Relaxed structures: P6/mmm YB2(11-20) on Pm-3m BaMoO3(110)

1 cell of YB2(11-20) on 1 of BaMoO3(110), with [0001] along [001]; the film is strained by +4.4% and −0.2% in the plane and −0.7% along its normal. The learned potential PET-MAD placed the film on the substrate, for up to three pairs of terminations. DFT then relaxed up to 6 Å on each side of the interface, with the rest of the substrate held and the rest of the film rigid, and the same atoms of each slab alone.

The interface (14 B, 5 Ba, 5 Mo, 15 O and 7 Y atoms), relaxed in r2SCAN+rVV10:
46
Lattice="4.0299 0 0 0 5.6992 0 0 0 38.4" pbc="T T F"
O 2.018 4.242 6.709
Ba 4.027 0.063 7.942
O 0.001 2.864 8.044
Mo 2.012 3.025 8.004
O 2.015 1.383 9.375
O 2.015 4.202 9.534
O 4.029 0.003 10.837
Mo 2.014 0.004 10.857
Ba 4.026 2.821 10.878
O 2.015 1.425 12.292
O 2.015 4.274 12.292
Ba 0 0 13.717
O 0 2.85 13.717
Mo 2.015 2.85 13.717
O 2.015 1.466 15.141
O 2.015 4.312 15.124
O 0.001 0.042 16.567
Mo 2.016 0.038 16.58
Ba 0.001 2.9 16.585
O 2.016 4.232 17.916
O 2.016 1.365 18.049
Ba 0.001 0.038 19.375
O 0.001 2.816 19.441
Mo 2.016 2.75 19.472
O 2.016 4.43 20.719
Y 0.002 3.246 21.712
B 2.017 1.381 21.772
B 2.017 5.26 21.925
Y 0.002 0.496 23.411
B 2.017 2.356 23.378
B 2.017 4.285 23.446
B 2.017 1.41 25.034
Y 0.002 3.317 25.025
B 2.017 5.218 25.037
Y 0.002 0.468 26.666
B 2.017 2.367 26.666
B 2.017 4.267 26.666
B 2.016 1.412 28.272
Y 0.002 3.319 28.326
B 2.017 5.222 28.271
Y 0.002 0.468 29.916
B 2.014 2.41 29.958
B 2.017 4.224 29.964
B 2.017 1.295 31.298
B 2.017 5.343 31.299
Y 0.008 3.316 31.717

The slab of Pm-3m BaMoO3(110) alone (5 Ba, 5 Mo and 15 O atoms), relaxed in r2SCAN+rVV10:
25
Lattice="4.0299 0 0 0 5.6992 0 0 0 28" pbc="T T F"
O 2.018 4.242 6.995
Ba 4.027 0.063 8.228
O 0.001 2.864 8.331
Mo 2.012 3.025 8.29
O 2.015 1.383 9.662
O 2.015 4.202 9.82
Mo 2.014 0.004 11.143
O 4.029 0.003 11.123
Ba 4.026 2.821 11.165
O 2.015 1.425 12.578
O 2.015 4.274 12.578
Ba 0 0 14.003
O 0 2.85 14.003
Mo 2.015 2.85 14.003
O 2.015 4.306 15.393
O 2.015 1.46 15.452
O 0 0.039 16.891
Mo 2.015 0.055 16.885
Ba 0 2.877 16.851
O 2.015 4.204 18.14
O 2.015 1.409 18.352
O 0.001 2.881 19.703
Mo 2.015 3.009 19.712
Ba 0.001 0.061 19.832
O 2.015 4.291 20.968

The strained slab of P6/mmm YB2(11-20) alone (14 B and 7 Y atoms), relaxed in r2SCAN+rVV10:
21
Lattice="4.0299 0 0 0 5.6992 0 0 0 24" pbc="T T F"
Y 0.005 3.36 7.014
B 2.018 1.319 7.394
B 2.018 5.404 7.396
B 2.018 2.446 8.725
B 2.019 4.277 8.725
Y 0.003 0.512 8.762
B 2.018 1.448 10.409
Y 0.003 3.362 10.354
B 2.018 5.277 10.409
Y 0.003 0.512 12.001
B 2.018 2.412 12.001
B 2.018 4.311 12.001
B 2.017 1.456 13.607
B 2.018 5.267 13.606
Y 0.004 3.363 13.661
Y 0.003 0.512 15.251
B 2.015 2.454 15.293
B 2.018 4.268 15.299
B 2.019 1.339 16.633
B 2.019 5.388 16.634
Y 0.01 3.361 17.052
